Relaxed structures from a DFT study of interstitial H in amorphous Ga-Zn oxide (Ga:Zn = 1:5)

They can include metastable forms and reference structures, such as a clean host or a free molecule. Learned potentials proposed many of the starting structures, and made any amorphous part.

A periodic cell (Ga12HO78Zn60, charge +1), relaxed in r2SCAN:
151
Lattice="12.4306 0 0 0 12.4306 0 0 0 12.4306" pbc="T T T"
O 6.287 6.424 0.105
O 4.773 3.186 0.227
Zn 4.99 5.126 0.7
Ga 7.628 7.507 0.715
Zn 5.879 1.672 0.8
O 9.175 6.547 0.77
Zn 0.379 1.536 0.923
Zn 3.17 2.372 0.922
O 5.532 10.386 0.852
Ga 3.941 11.303 0.991
Zn 10.08 2.929 1.084
Zn 0.477 7.12 1.073
O 0.847 9.049 1.124
Zn 10.107 11.994 1.314
O 4.239 0.684 1.409
O 9.984 9.97 1.551
O 11.872 0.128 1.864
O 1.633 2.696 1.997
O 3.835 7.885 1.973
O 11.174 4.184 2.214
Zn 10.308 5.97 2.207
Zn 11.687 9.41 2.191
O 7.314 8.454 2.279
Zn 5.36 9.07 2.31
O 8.412 12.016 2.291
Zn 0.666 4.321 2.431
Zn 2.309 9.065 2.427
O 4.632 4.99 2.545
O 1.649 5.997 2.486
O 3.12 10.812 2.548
O 11.571 7.397 2.572
O 6.3 1.895 2.772
O 9.064 2.578 2.779
Zn 8.38 10.132 2.753
Ga 3.481 6.38 2.913
Zn 4.789 0.7 3.211
Ga 7.986 1.113 3.157
Zn 5.546 3.59 3.477
Ga 12.244 12.376 3.647
O 9.067 5.99 3.743
Zn 2.037 2.334 3.912
Zn 8.587 4.103 3.901
Zn 0.404 6.905 3.908
Zn 7.953 7.535 3.871
O 12.009 10.502 3.928
Zn 11.056 2.854 3.988
O 5.309 9.653 4.148
O 1.459 0.545 4.21
O 1.699 8.292 4.249
O 0.536 3.564 4.367
Zn 3.809 10.805 4.402
O 10.929 0.952 4.47
O 3.854 3.017 4.488
O 3.975 6.578 4.747
O 8.779 9.227 4.675
O 7.898 0.481 4.929
O 6.893 3.973 4.858
Zn 10.528 9.72 4.852
O 4.865 0.12 4.966
Zn 5.193 8.101 5.18
O 10.098 3.946 5.337
Zn 10.192 5.879 5.345
Zn 0.933 9.702 5.34
Zn 3.945 4.715 5.478
O 6.909 7.254 5.526
O 12.183 6.17 5.632
Zn 9.668 0.523 5.811
Zn 2.397 7.151 5.826
O 2.487 10.777 5.803
Ga 0.626 4.478 5.935
Ga 6.455 0.096 5.973
Zn 4.428 1.908 5.955
Zn 1.738 0.134 6.087
Zn 6.625 5.483 6.103
O 2.264 5.18 6.358
O 11.667 9.397 6.419
Zn 7.714 3.005 6.45
Zn 8.292 8.257 6.533
O 2.88 1.483 6.941
O 6.171 1.786 6.866
O 9.733 6.978 6.888
H 5.482 9.823 6.903
O 9.246 1.987 7.023
O 4.938 8.998 7.03
O 0.08 0.005 7.052
Zn 11.614 7.594 7.112
Zn 10.531 3.403 7.203
O 4.933 4.895 7.23
O 1.892 8.32 7.213
O 6.36 11.296 7.302
O 0.124 3.449 7.391
Zn 3.064 9.842 7.385
Zn 11.357 11.036 7.364
O 7.832 4.739 7.5
O 9.543 11.642 7.556
Zn 0.1 1.525 8.168
Zn 3.213 4.868 8.161
O 7.744 8.855 8.321
Zn 7.98 10.764 8.293
Zn 9.358 5.685 8.355
Zn 9.538 0.937 8.611
Zn 5.763 8.346 8.639
Ga 3.268 1.463 8.692
Zn 6.332 5.008 8.721
Zn 6.33 1.896 8.825
O 10.566 4.309 8.944
Zn 0.076 4.928 8.901
O 12.04 6.99 8.886
Zn 1.515 7.684 8.971
O 3.55 10.769 8.96
Zn 5.314 11.558 9.005
O 1.945 5.794 9.18
O 4.799 0.914 9.446
O 1.603 1.106 9.446
O 11.124 1.431 9.54
O 3.169 3.235 9.493
O 6.346 6.743 9.537
O 7.993 1.258 9.685
O 6.273 3.539 9.973
Zn 8.03 7.844 9.989
O 9.532 6.629 10.168
O 6.917 11.129 10.189
Ga 1.632 2.667 10.517
O 1.829 8.752 10.534
O 4.932 8.82 10.501
Ga 3.322 9.772 10.499
Zn 10.94 3.135 10.628
O 0.414 3.949 10.636
Ga 11.314 7.27 10.567
Zn 4.528 3.757 10.81
Zn 7.742 2.825 11.047
Ga 7.894 0.005 11.097
Zn 11.176 0.256 11.141
Zn 1.809 5.715 11.121
Zn 5.062 6.931 11.082
O 11.107 8.957 11.13
Zn 1.825 12.311 11.082
O 0.171 11.493 11.32
O 3.739 5.532 11.51
Zn 6.256 9.892 11.605
Zn 9.168 5.492 11.664
O 7.889 8.758 11.74
Zn 0.449 9.655 11.689
O 9.49 11.726 11.709
O 9.289 3.664 11.765
O 0.117 6.461 11.753
O 3.186 11.12 11.763
O 1.94 1.651 12.009
Zn 9.64 9.721 12.057
O 7.392 1.311 12.264
O 11.218 1.921 12.302

A periodic cell (Ga12HO78Zn60, charge +1), relaxed in HSE06:
151
Lattice="12.4306 0 0 0 12.4306 0 0 0 12.4306" pbc="T T T"
O 6.283 6.424 0.116
O 4.763 3.187 0.235
Zn 4.972 5.132 0.708
Ga 7.621 7.504 0.72
Zn 5.881 1.687 0.801
O 9.153 6.531 0.775
O 5.529 10.38 0.849
Zn 0.377 1.527 0.925
Zn 3.169 2.338 0.919
Ga 3.946 11.298 0.986
Zn 10.083 2.947 1.075
Zn 0.475 7.133 1.064
O 0.842 9.057 1.12
Zn 10.098 11.988 1.32
O 4.254 0.672 1.407
O 9.982 9.97 1.55
O 11.867 0.121 1.87
O 1.635 2.688 1.995
O 3.826 7.88 1.976
O 11.176 4.191 2.209
Zn 10.304 5.978 2.207
Zn 11.688 9.418 2.193
O 7.311 8.449 2.277
Zn 5.352 9.068 2.309
O 8.41 12.02 2.305
Zn 0.67 4.313 2.426
Zn 2.309 9.07 2.419
O 1.647 5.996 2.482
O 3.133 10.811 2.543
O 4.628 5.002 2.553
O 11.57 7.402 2.559
O 6.311 1.899 2.769
O 9.064 2.583 2.777
Zn 8.383 10.128 2.756
Ga 3.474 6.384 2.92
Zn 4.831 0.683 3.2
Ga 7.995 1.12 3.161
Zn 5.541 3.593 3.481
Ga 12.239 12.373 3.65
O 9.071 5.997 3.744
Zn 2.03 2.335 3.911
Zn 8.593 4.111 3.9
Zn 0.404 6.908 3.889
Zn 7.955 7.541 3.874
O 12.002 10.504 3.933
Zn 11.059 2.857 3.99
O 5.298 9.64 4.148
O 1.445 0.549 4.215
O 1.691 8.292 4.25
O 0.538 3.571 4.365
Zn 3.809 10.8 4.403
O 10.929 0.952 4.468
O 3.856 3.022 4.495
O 3.963 6.581 4.749
O 8.787 9.23 4.673
O 7.895 0.489 4.93
O 6.898 3.977 4.852
Zn 10.535 9.717 4.878
O 4.883 0.113 4.958
Zn 5.195 8.097 5.191
O 10.1 3.949 5.336
Zn 10.196 5.879 5.341
Zn 0.934 9.703 5.343
Zn 3.931 4.722 5.483
O 6.911 7.25 5.525
O 12.185 6.172 5.621
Zn 9.665 0.537 5.81
Zn 2.383 7.151 5.827
O 2.486 10.779 5.805
Zn 4.427 1.888 5.942
Ga 0.619 4.481 5.929
Ga 6.46 0.098 5.978
Zn 1.731 0.133 6.089
Zn 6.628 5.478 6.102
O 2.251 5.18 6.359
O 11.671 9.404 6.437
Zn 7.708 3.008 6.451
Zn 8.288 8.247 6.535
O 2.887 1.478 6.942
O 6.171 1.784 6.865
O 9.734 6.976 6.884
H 5.487 9.823 6.909
O 9.246 1.994 7.022
O 4.948 9.002 7.037
O 0.077 0.002 7.06
Zn 11.609 7.592 7.11
Zn 10.533 3.405 7.202
O 4.928 4.907 7.23
O 1.903 8.323 7.217
O 6.364 11.302 7.304
O 0.122 3.453 7.381
Zn 3.072 9.845 7.382
Zn 11.366 11.032 7.407
O 7.83 4.741 7.503
O 9.55 11.639 7.566
Zn 0.103 1.52 8.174
Zn 3.199 4.858 8.156
O 7.75 8.857 8.324
Zn 7.978 10.766 8.296
Zn 9.361 5.688 8.357
Zn 9.534 0.94 8.605
Zn 5.77 8.352 8.649
Ga 3.267 1.473 8.689
Zn 6.328 5.009 8.717
Zn 6.325 1.894 8.83
O 10.57 4.315 8.937
Zn 0.076 4.926 8.902
O 12.037 6.996 8.884
Zn 1.51 7.685 8.967
O 3.56 10.755 8.967
Zn 5.313 11.562 9.008
O 1.942 5.796 9.177
O 4.792 0.917 9.434
O 1.611 1.113 9.444
O 11.118 1.433 9.536
O 3.169 3.234 9.5
O 6.352 6.742 9.539
O 7.991 1.25 9.682
O 6.274 3.541 9.97
Zn 8.033 7.843 9.993
O 9.538 6.63 10.171
O 6.915 11.133 10.198
Ga 1.637 2.661 10.519
O 1.835 8.754 10.528
O 4.931 8.815 10.505
Ga 3.325 9.767 10.502
Zn 10.947 3.132 10.626
O 0.424 3.942 10.633
Ga 11.318 7.274 10.561
Zn 4.534 3.753 10.818
Zn 7.747 2.815 11.039
Ga 7.894 0.006 11.096
Zn 11.175 0.259 11.141
Zn 1.81 5.714 11.111
Zn 5.074 6.926 11.086
O 11.103 8.956 11.122
Zn 1.827 12.306 11.076
O 0.171 11.494 11.291
O 3.742 5.529 11.507
Zn 6.257 9.884 11.605
Zn 9.166 5.495 11.664
O 0.115 6.465 11.746
O 7.891 8.752 11.746
Zn 0.448 9.658 11.675
O 9.487 11.73 11.707
O 9.29 3.666 11.75
O 3.186 11.112 11.764
O 1.936 1.644 12.004
Zn 9.642 9.723 12.057
O 7.38 1.308 12.251
O 11.22 1.919 12.307

A periodic cell (Ga12HO78Zn60, charge -1), relaxed in r2SCAN:
151
Lattice="12.4306 0 0 0 12.4306 0 0 0 12.4306" pbc="T T T"
O 4.855 3.15 0.184
Zn 5.204 5.058 0.632
O 9.338 6.61 0.689
Ga 7.753 7.514 0.681
Zn 5.9 1.617 0.818
Zn 0.386 1.652 0.855
Zn 3.198 2.446 0.878
Zn 10.041 3.005 1.033
Ga 3.974 11.374 1.019
Zn 0.521 7.144 1.051
O 0.885 9.075 1.108
O 5.676 10.671 1.077
Zn 10.128 12.024 1.271
O 4.193 0.763 1.448
O 9.998 9.991 1.525
O 11.863 0.239 1.807
O 1.659 2.761 1.962
O 3.886 7.92 1.984
O 11.209 4.19 2.208
Zn 10.375 6 2.169
O 7.31 8.442 2.207
Zn 11.707 9.413 2.164
Zn 5.363 9.147 2.295
O 8.472 12.059 2.31
Zn 0.698 4.38 2.417
O 4.75 5 2.449
O 1.71 6.027 2.428
Zn 2.34 9.08 2.452
O 11.65 7.413 2.597
O 3.147 10.829 2.559
O 9.041 2.644 2.739
Zn 8.372 10.165 2.718
O 6.297 1.907 2.778
Ga 3.557 6.363 2.842
Ga 7.995 1.161 3.144
Zn 4.74 0.778 3.256
Zn 5.572 3.618 3.495
Ga 12.228 12.416 3.578
O 9.116 6.024 3.7
Zn 7.959 7.541 3.807
Zn 2.053 2.366 3.877
Zn 11.104 2.929 3.95
Zn 8.613 4.141 3.929
Zn 0.54 6.954 3.922
O 12.021 10.549 3.869
O 1.46 0.57 4.102
O 5.386 9.693 4.144
O 1.799 8.341 4.273
O 10.942 1.028 4.422
O 0.599 3.627 4.362
Zn 3.859 10.794 4.437
O 3.867 3.02 4.488
O 3.999 6.499 4.646
O 8.779 9.249 4.584
Zn 10.524 9.765 4.758
O 7.888 0.573 4.926
O 6.917 4.015 4.865
O 4.832 0.168 4.997
Zn 5.188 8.13 5.144
O 10.145 4.004 5.312
Zn 10.255 5.947 5.306
Zn 0.95 9.65 5.423
Zn 3.928 4.733 5.476
O 6.928 7.262 5.45
O 12.221 6.211 5.596
Zn 9.674 0.653 5.775
O 2.521 10.756 5.828
Ga 0.673 4.552 5.934
Zn 1.702 0.105 5.952
Ga 6.433 0.197 5.972
Zn 2.652 7.271 6.013
Zn 4.336 1.966 6.066
Zn 6.555 5.529 6.1
O 2.298 5.242 6.418
O 11.572 9.469 6.359
Zn 7.645 3.095 6.538
Zn 8.33 8.189 6.458
O 4.292 8.235 6.849
O 2.751 1.458 6.915
O 6.114 1.869 6.884
O 9.828 7.034 6.867
O 0.06 0.126 6.971
O 9.218 2.085 7.02
Zn 11.785 7.662 7.104
Zn 10.523 3.489 7.196
O 4.959 4.87 7.205
O 1.524 8.398 7.189
Zn 11.391 11.125 7.257
O 6.433 11.408 7.294
O 0.116 3.531 7.377
Zn 3.104 9.757 7.429
O 7.822 4.862 7.52
O 9.575 11.732 7.459
Zn 8.075 10.674 7.898
Zn 0.075 1.611 8.146
Zn 3.215 4.823 8.194
O 7.613 8.853 8.175
Zn 5.544 8.327 8.285
H 2.637 11.428 8.337
Zn 9.383 5.782 8.359
Ga 3.013 0.558 8.481
Zn 9.431 0.992 8.596
Zn 6.297 5.087 8.732
Zn 6.071 1.855 8.868
O 10.568 4.373 8.947
Zn 0.105 4.992 8.901
O 11.983 6.992 8.94
Zn 1.463 7.759 9.019
O 4.346 9.804 9.046
Zn 5.497 11.394 9.054
O 1.997 5.908 9.191
O 4.64 0.663 9.302
O 1.511 1.09 9.456
O 11.048 1.477 9.49
O 3.255 3.311 9.468
O 6.179 6.894 9.471
O 7.858 1.214 9.652
O 6.268 3.546 9.918
Zn 7.876 7.949 9.921
O 9.386 6.683 10.172
Ga 1.788 2.679 10.376
O 6.897 11.072 10.391
O 1.84 8.927 10.48
Zn 10.956 3.223 10.601
O 0.503 3.936 10.565
Ga 11.213 7.219 10.622
Ga 3.499 9.603 10.73
Zn 4.526 3.763 10.797
Zn 7.738 2.797 10.983
Zn 11.192 0.339 11.094
Zn 1.825 5.651 11.109
Zn 5.107 6.884 11.133
O 11.121 8.946 11.13
Ga 7.888 12.426 11.109
Zn 1.822 12.34 11.196
O 0.152 11.551 11.413
O 3.783 5.516 11.586
Zn 8.74 5.523 11.641
O 4.825 8.691 11.563
O 9.232 3.724 11.722
O 7.924 8.78 11.733
Zn 0.443 9.684 11.666
O 3.286 11.185 11.732
O 9.529 11.772 11.694
O 0.126 6.459 11.751
Zn 6.289 9.937 11.847
O 1.976 1.725 11.966
Zn 9.662 9.761 12.016
O 11.216 2.026 12.249
O 7.429 1.327 12.275
O 6.687 6.154 12.346

A periodic cell (Ga12HO78Zn60, charge -1), relaxed in HSE06:
151
Lattice="12.4306 0 0 0 12.4306 0 0 0 12.4306" pbc="T T T"
O 4.842 3.155 0.194
Zn 5.181 5.065 0.639
O 9.323 6.609 0.697
Ga 7.746 7.515 0.683
Zn 5.903 1.636 0.815
Zn 0.381 1.64 0.859
Zn 3.193 2.412 0.878
Zn 10.044 3.023 1.027
Zn 0.522 7.156 1.045
Ga 3.978 11.367 1.01
O 0.881 9.083 1.1
O 5.67 10.659 1.072
Zn 10.12 12.015 1.275
O 4.208 0.749 1.441
O 9.997 9.99 1.521
O 11.858 0.231 1.814
O 1.658 2.752 1.963
O 3.881 7.917 1.986
O 11.21 4.197 2.206
Zn 10.374 6.011 2.171
O 7.308 8.437 2.206
Zn 11.71 9.421 2.166
Zn 5.359 9.147 2.302
O 8.47 12.061 2.321
Zn 0.702 4.37 2.415
O 1.709 6.024 2.423
Zn 2.34 9.085 2.443
O 4.751 5.014 2.459
O 11.654 7.418 2.588
O 3.16 10.83 2.552
O 9.041 2.647 2.736
Zn 8.38 10.161 2.721
O 6.308 1.909 2.773
Ga 3.55 6.367 2.846
Ga 8.005 1.166 3.146
Zn 4.785 0.75 3.238
Zn 5.566 3.616 3.496
Ga 12.223 12.412 3.582
O 9.119 6.03 3.7
Zn 7.962 7.548 3.81
Zn 2.044 2.362 3.878
Zn 8.619 4.148 3.925
Zn 0.543 6.957 3.909
O 12.009 10.55 3.872
Zn 11.107 2.931 3.953
O 1.446 0.569 4.114
O 5.373 9.678 4.151
O 1.794 8.345 4.269
O 10.943 1.026 4.423
O 0.6 3.633 4.362
Zn 3.855 10.789 4.439
O 3.867 3.025 4.49
O 3.986 6.496 4.646
O 8.788 9.252 4.583
Zn 10.532 9.761 4.787
O 7.889 0.577 4.925
O 6.921 4.015 4.857
O 4.854 0.16 4.985
Zn 5.188 8.117 5.154
O 10.145 4.006 5.311
Zn 10.258 5.944 5.303
Zn 0.959 9.642 5.434
Zn 3.913 4.736 5.482
O 6.93 7.256 5.45
O 12.223 6.212 5.587
Zn 9.673 0.659 5.775
O 2.524 10.757 5.836
Ga 0.667 4.554 5.93
Zn 1.695 0.101 5.962
Ga 6.442 0.199 5.974
Zn 4.341 1.943 6.041
Zn 2.653 7.268 6.02
Zn 6.562 5.521 6.096
O 2.287 5.239 6.422
O 11.581 9.475 6.378
Zn 7.646 3.095 6.532
Zn 8.324 8.18 6.463
O 2.766 1.448 6.912
O 6.117 1.866 6.878
O 9.827 7.03 6.862
O 4.297 8.224 6.857
O 0.057 0.116 6.983
O 9.221 2.087 7.018
Zn 11.778 7.658 7.101
Zn 10.525 3.488 7.194
O 4.954 4.877 7.203
O 1.529 8.399 7.19
Zn 11.395 11.117 7.305
O 6.44 11.423 7.3
O 0.114 3.533 7.368
Zn 3.11 9.747 7.424
O 7.822 4.861 7.521
O 9.58 11.726 7.47
Zn 8.068 10.686 7.922
Zn 0.081 1.604 8.151
Zn 3.204 4.814 8.193
O 7.624 8.857 8.177
Zn 5.545 8.335 8.294
Zn 9.386 5.783 8.362
H 2.63 11.439 8.366
Ga 3.02 0.569 8.482
Zn 9.434 0.996 8.589
Zn 6.294 5.085 8.723
Zn 6.076 1.857 8.863
O 10.572 4.375 8.94
Zn 0.103 4.989 8.904
O 11.976 6.993 8.936
Zn 1.452 7.757 9.017
O 4.345 9.815 9.042
Zn 5.494 11.402 9.057
O 1.991 5.91 9.187
O 4.642 0.671 9.3
O 1.522 1.103 9.453
O 11.048 1.48 9.488
O 3.249 3.321 9.487
O 6.183 6.893 9.469
O 7.863 1.208 9.649
O 6.269 3.547 9.916
Zn 7.879 7.944 9.922
O 9.391 6.682 10.176
Ga 1.787 2.679 10.384
O 6.896 11.077 10.393
O 1.84 8.938 10.465
Zn 10.959 3.221 10.6
O 0.508 3.936 10.568
Ga 11.215 7.225 10.616
Ga 3.494 9.609 10.72
Zn 4.534 3.763 10.804
Zn 7.741 2.788 10.976
Zn 11.187 0.344 11.098
Zn 1.825 5.65 11.1
Zn 5.12 6.887 11.137
O 11.114 8.949 11.114
Ga 7.888 12.427 11.106
Zn 1.822 12.338 11.183
O 0.152 11.556 11.395
O 4.817 8.694 11.542
O 3.79 5.519 11.583
Zn 8.738 5.527 11.65
O 9.228 3.728 11.713
O 0.125 6.469 11.744
O 7.921 8.776 11.735
Zn 0.439 9.69 11.651
O 3.284 11.182 11.729
O 9.523 11.775 11.691
Zn 6.283 9.93 11.84
O 1.967 1.719 11.964
Zn 9.661 9.76 12.015
O 7.418 1.324 12.261
O 11.215 2.026 12.254
O 6.682 6.157 12.355

A periodic cell (Ga12HO78Zn60, charge +1), relaxed in r2SCAN:
151
Lattice="12.4306 0 0 0 12.4306 0 0 0 12.4306" pbc="T T T"
O 6.257 6.445 0.129
O 4.767 3.172 0.219
Zn 4.981 5.116 0.681
Ga 7.61 7.511 0.736
Zn 5.87 1.668 0.82
O 9.15 6.542 0.776
Zn 0.371 1.541 0.931
Zn 3.166 2.379 0.937
O 5.521 10.379 0.909
Ga 3.938 11.306 1.029
Zn 10.063 2.938 1.094
Zn 0.458 7.123 1.07
O 0.831 9.052 1.146
Zn 10.089 12.006 1.335
O 4.231 0.69 1.451
O 9.969 9.982 1.574
O 11.849 0.152 1.887
O 1.623 2.703 2.008
O 3.813 7.871 1.969
O 11.154 4.195 2.224
Zn 10.276 5.97 2.214
Zn 11.667 9.417 2.198
O 7.309 8.457 2.302
Zn 5.346 9.035 2.349
O 8.399 12.021 2.322
Zn 0.645 4.321 2.437
Zn 2.308 9.051 2.423
O 4.584 4.95 2.514
O 1.618 6.005 2.49
O 11.537 7.406 2.559
O 3.088 10.808 2.57
O 6.299 1.913 2.791
O 9.061 2.584 2.804
Zn 8.371 10.134 2.781
Ga 3.471 6.359 2.906
Ga 7.976 1.12 3.184
Zn 4.784 0.745 3.254
Zn 5.532 3.609 3.486
Ga 12.219 12.401 3.666
O 9.044 5.999 3.755
Zn 2.022 2.34 3.918
Zn 8.559 4.114 3.909
Zn 0.345 6.891 3.894
Zn 7.912 7.538 3.901
O 11.99 10.522 3.944
Zn 11.02 2.861 3.996
O 1.443 0.549 4.223
O 5.284 9.6 4.185
O 1.642 8.285 4.274
O 0.506 3.558 4.371
Zn 3.846 10.821 4.385
O 10.912 0.963 4.505
O 3.839 3.005 4.497
O 3.948 6.548 4.725
O 8.789 9.226 4.704
O 6.87 3.996 4.868
Zn 10.54 9.703 4.898
O 4.864 0.123 4.997
O 7.885 0.497 4.956
Zn 0.941 9.782 5.267
O 10.071 3.948 5.362
Zn 10.153 5.878 5.363
Zn 5.141 8.14 5.354
Zn 3.929 4.716 5.485
O 6.887 7.264 5.547
O 12.164 6.17 5.646
Zn 2.303 7.078 5.721
Zn 9.652 0.519 5.842
O 2.5 10.785 5.797
Ga 0.591 4.458 5.945
Ga 6.45 0.12 6.019
Zn 4.425 1.936 5.986
Zn 1.737 0.157 6.095
Zn 6.582 5.498 6.124
O 2.231 5.158 6.361
O 11.753 9.376 6.437
Zn 7.711 3.03 6.46
Zn 8.25 8.277 6.548
O 6.162 1.833 6.878
O 9.693 6.983 6.899
O 2.899 1.452 6.977
O 9.226 1.988 7.054
Zn 11.544 7.581 7.123
O 0.093 12.421 7.066
Zn 10.514 3.397 7.229
O 4.909 4.866 7.247
O 4.595 8.561 7.173
O 2.166 8.17 7.335
Zn 3.376 10.093 7.307
O 0.104 3.43 7.405
H 3.18 8.066 7.441
Zn 11.379 11.016 7.381
O 6.391 11.41 7.404
O 7.81 4.754 7.513
O 9.573 11.632 7.568
Zn 0.095 1.508 8.187
Zn 3.19 4.868 8.17
O 7.73 8.868 8.338
Zn 7.984 10.769 8.289
Zn 9.321 5.691 8.377
Zn 9.526 0.926 8.635
Zn 5.757 8.344 8.599
Ga 3.275 1.442 8.732
Zn 6.311 5.033 8.739
Zn 6.341 1.914 8.831
Zn 0.063 4.923 8.914
O 12.03 7.038 8.893
O 10.563 4.335 8.957
O 3.573 10.868 9.002
Zn 1.476 7.671 9.083
Zn 5.368 11.605 9.092
O 1.903 5.772 9.193
O 4.813 0.965 9.517
O 1.597 1.094 9.466
O 3.146 3.234 9.5
O 11.116 1.44 9.553
O 6.362 6.753 9.575
O 7.993 1.264 9.718
O 6.278 3.557 9.986
Zn 8.002 7.865 10.016
O 9.521 6.651 10.174
O 6.927 11.133 10.266
Ga 1.621 2.66 10.528
O 1.82 8.823 10.545
O 4.927 8.841 10.526
Ga 3.337 9.807 10.501
Zn 10.927 3.144 10.644
Ga 11.292 7.289 10.58
O 0.407 3.947 10.662
Zn 4.522 3.736 10.802
Ga 7.897 0.021 11.141
Zn 7.727 2.835 11.07
Zn 1.793 5.658 11.142
Zn 5.048 6.949 11.085
Zn 1.829 12.313 11.112
Zn 11.169 0.272 11.161
O 11.099 8.972 11.159
O 0.166 11.52 11.371
O 3.729 5.526 11.499
Zn 9.148 5.504 11.66
O 0.113 6.476 11.744
Zn 0.438 9.679 11.717
Zn 6.237 9.892 11.653
O 9.496 11.742 11.745
O 9.282 3.677 11.774
O 7.882 8.767 11.772
O 3.195 11.134 11.792
O 1.933 1.657 12.028
Zn 9.623 9.733 12.079
O 7.406 1.332 12.308
O 11.209 1.937 12.316

A periodic cell (Ga12HO78Zn60, charge +1), relaxed in HSE06:
151
Lattice="12.4306 0 0 0 12.4306 0 0 0 12.4306" pbc="T T T"
O 6.254 6.444 0.139
O 4.758 3.174 0.228
Zn 4.964 5.122 0.689
Ga 7.603 7.509 0.739
Zn 5.874 1.683 0.82
O 9.129 6.526 0.78
Zn 0.368 1.532 0.934
Zn 3.166 2.345 0.937
O 5.519 10.373 0.908
Ga 3.944 11.302 1.025
Zn 10.067 2.959 1.085
Zn 0.455 7.136 1.061
O 0.826 9.059 1.139
Zn 10.08 12 1.339
O 4.246 0.678 1.448
O 9.966 9.982 1.572
O 11.844 0.147 1.895
O 1.625 2.695 2.007
O 3.805 7.867 1.974
O 11.156 4.204 2.218
Zn 10.272 5.981 2.212
Zn 11.667 9.424 2.199
O 7.306 8.453 2.301
O 8.399 12.025 2.337
Zn 0.648 4.312 2.433
Zn 5.339 9.035 2.353
Zn 2.307 9.057 2.411
O 4.586 4.964 2.524
O 1.617 6.002 2.486
O 11.537 7.411 2.548
O 3.1 10.807 2.567
O 6.311 1.918 2.787
O 9.064 2.589 2.802
Zn 8.373 10.131 2.783
Ga 3.464 6.363 2.911
Zn 4.826 0.729 3.243
Ga 7.987 1.128 3.187
Zn 5.528 3.61 3.489
Ga 12.214 12.399 3.669
O 9.049 6.006 3.755
Zn 2.014 2.338 3.917
Zn 8.565 4.123 3.908
Zn 0.348 6.896 3.876
Zn 7.914 7.544 3.903
O 11.981 10.523 3.949
Zn 11.02 2.862 3.999
O 1.43 0.55 4.233
O 5.272 9.589 4.189
O 1.634 8.285 4.277
O 0.506 3.562 4.37
Zn 3.842 10.813 4.391
O 10.912 0.961 4.506
O 3.84 3.009 4.503
O 3.935 6.547 4.726
O 8.796 9.23 4.703
O 6.875 4.001 4.861
Zn 10.544 9.701 4.922
O 4.881 0.116 4.989
O 7.883 0.508 4.957
Zn 0.937 9.784 5.266
O 10.073 3.952 5.36
Zn 10.16 5.878 5.356
Zn 5.144 8.134 5.364
Zn 3.913 4.72 5.491
O 6.888 7.259 5.546
O 12.168 6.173 5.634
Zn 2.299 7.081 5.723
Zn 9.647 0.532 5.843
O 2.499 10.78 5.806
Ga 0.584 4.461 5.939
Ga 6.455 0.127 6.022
Zn 4.422 1.916 5.973
Zn 1.734 0.151 6.101
Zn 6.585 5.493 6.123
O 2.218 5.158 6.363
Zn 7.705 3.034 6.461
Zn 8.247 8.265 6.548
O 11.751 9.384 6.453
O 6.16 1.834 6.877
O 9.697 6.981 6.893
O 2.904 1.45 6.978
O 9.226 1.996 7.054
Zn 11.54 7.581 7.12
O 0.095 12.418 7.079
Zn 10.514 3.401 7.228
O 4.903 4.876 7.246
O 4.596 8.554 7.181
O 2.18 8.166 7.339
Zn 3.369 10.078 7.317
O 0.1 3.435 7.394
H 3.189 8.063 7.441
Zn 11.39 11.014 7.424
O 6.399 11.425 7.409
O 7.809 4.758 7.516
O 9.58 11.628 7.577
Zn 0.098 1.506 8.193
Zn 3.176 4.859 8.165
O 7.732 8.87 8.337
Zn 7.982 10.769 8.288
Zn 9.324 5.695 8.376
Zn 9.522 0.93 8.629
Zn 5.759 8.344 8.606
Ga 3.274 1.455 8.727
Zn 6.307 5.032 8.736
Zn 6.337 1.912 8.835
O 10.568 4.343 8.949
Zn 0.064 4.92 8.915
O 12.03 7.048 8.889
O 3.581 10.855 9.008
Zn 1.475 7.671 9.078
Zn 5.366 11.61 9.094
O 1.9 5.774 9.192
O 4.806 0.968 9.505
O 1.606 1.103 9.465
O 11.111 1.442 9.549
O 3.146 3.234 9.508
O 6.366 6.751 9.576
O 7.991 1.255 9.714
O 6.279 3.558 9.983
Zn 8.003 7.864 10.017
O 9.526 6.653 10.175
O 6.921 11.137 10.277
Ga 1.627 2.654 10.532
O 1.825 8.827 10.536
O 4.925 8.836 10.533
Ga 3.341 9.803 10.507
Zn 10.935 3.141 10.643
Ga 11.295 7.294 10.572
O 0.417 3.941 10.661
Zn 4.528 3.733 10.811
Ga 7.896 0.021 11.139
Zn 7.734 2.825 11.06
Zn 1.792 5.654 11.134
Zn 5.059 6.944 11.09
O 11.095 8.973 11.148
Zn 1.832 12.309 11.107
Zn 11.168 0.276 11.162
O 0.167 11.522 11.347
O 3.732 5.523 11.497
Zn 9.146 5.508 11.659
O 0.11 6.48 11.736
Zn 0.437 9.682 11.701
Zn 6.238 9.885 11.654
O 9.492 11.746 11.742
O 9.284 3.681 11.758
O 7.884 8.76 11.776
O 3.195 11.127 11.796
O 1.93 1.651 12.025
Zn 9.625 9.735 12.078
O 7.395 1.329 12.294
O 11.21 1.937 12.321
